Relaxed structures from a DFT study of the aqueous cleavage of the Si-O bond of Si(CH3)(OH)2-OSiH3 (a cluster model of a low-k organosilicate) by HF; 3 further explicit waters

They can include metastable forms and fragments. Learned potentials proposed many of the starting structures.

The reactants' complex (1 C, 1 F, 15 H, 6 O and 2 Si atoms, singlet), relaxed in B3LYP-D4 in a continuum of water:
25
pbc="F F F"
C 2.823 0.095 -1.641
Si 1.221 -0.074 -0.751
O 0.057 -0.512 -1.825
O 0.768 1.314 0.026
O 1.381 -1.197 0.433
Si 0.745 -2.424 1.318
F -2.462 0.25 -1.159
O -2.686 -0.291 1.122
O -0.74 1.003 2.29
O -1.223 2.712 -1.115
H 3.632 0.349 -0.938
H 3.089 -0.847 -2.147
H 2.763 0.89 -2.402
H -0.882 -0.31 -1.615
H 0.124 1.915 -0.439
H -0.651 -2.701 0.898
H 1.569 -3.641 1.122
H 0.759 -2.046 2.752
H -2.574 -0.017 -0.085
H -2.563 -1.247 1.241
H -1.931 0.162 1.625
H -0.094 1.122 1.55
H -0.26 0.523 2.982
H -1.796 1.925 -1.229
H -1.068 3.044 -2.013

The products' complex (1 C, 1 F, 15 H, 6 O and 2 Si atoms, singlet), relaxed in B3LYP-D4 in a continuum of water:
25
pbc="F F F"
C -1.418 0.774 -3.112
Si -1.327 0.611 -1.286
O -1.38 -0.955 -0.858
O -0.052 1.394 -0.607
O 1.971 -0.217 0.079
Si 2.261 -1.652 -0.705
F -2.605 1.387 -0.641
O 0.992 -0.065 2.543
O -1.006 -1.734 1.662
O -0.143 2.336 2.017
H -2.324 0.288 -3.506
H -1.434 1.836 -3.406
H -0.539 0.3 -3.578
H -1.249 -1.232 0.094
H 0.759 0.848 -0.424
H 1.447 -2.744 -0.12
H 1.897 -1.438 -2.125
H 3.697 -2.014 -0.612
H 1.736 -0.223 1.048
H 0.592 0.844 2.508
H 1.498 -0.12 3.368
H -1.797 -1.588 2.202
H -0.305 -1.175 2.073
H -1.058 2.424 2.324
H -0.214 2.115 1.061

An intermediate (1 C, 1 F, 15 H, 6 O and 2 Si atoms, singlet), relaxed in B3LYP-D4 in a continuum of water:
25
pbc="F F F"
C -0.986 1.175 2.363
Si -0.927 -0.067 0.96
O -0.017 -1.497 1.111
O -1.814 0.225 -0.458
O 0.509 0.698 0.159
Si 1.711 1.674 0.714
F -2.324 -0.962 1.584
O -1.201 -0.112 -3.059
O 1.134 -0.378 -2.063
O 1.258 -2.679 -0.961
H -0.069 1.122 2.973
H -1.053 2.201 1.968
H -1.841 1.01 3.035
H -0.532 -2.199 1.535
H -1.321 0.708 -3.563
H 2.316 1.147 1.964
H 2.758 1.727 -0.337
H 1.228 3.054 0.971
H -1.516 0.087 -2.137
H -2.717 -0.117 -0.376
H 1.25 -1.353 -1.763
H 0.266 -0.312 -2.607
H 0.897 0.105 -1.176
H 0.837 -2.31 -0.138
H 2.154 -2.946 -0.702

An intermediate (1 C, 1 F, 15 H, 6 O and 2 Si atoms, singlet), relaxed in B3LYP-D4 in a continuum of water:
25
pbc="F F F"
C -0.833 -0.119 -2.694
Si -1.472 -0.593 -1.013
O -1.396 -2.18 -0.5
O -1.689 0.612 0.137
O 0.419 -0.597 -0.356
Si 1.209 -1.829 0.472
F -3.129 -0.667 -1.402
O 1.64 1.641 -0.527
O 1.81 2.097 2.114
O -0.549 0.837 2.613
H -1.65 0.097 -3.397
H -0.225 -0.94 -3.107
H -0.182 0.767 -2.63
H -2.229 -2.671 -0.556
H -2.6 0.94 0.186
H 0.491 -2.176 1.715
H 2.539 -1.267 0.81
H 1.378 -3.011 -0.397
H 0.919 0.296 -0.454
H 2.525 1.551 -0.912
H 1.782 1.893 0.427
H 1.701 3.019 2.394
H 0.96 1.648 2.361
H -0.958 0.704 1.723
H -0.463 -0.051 2.991
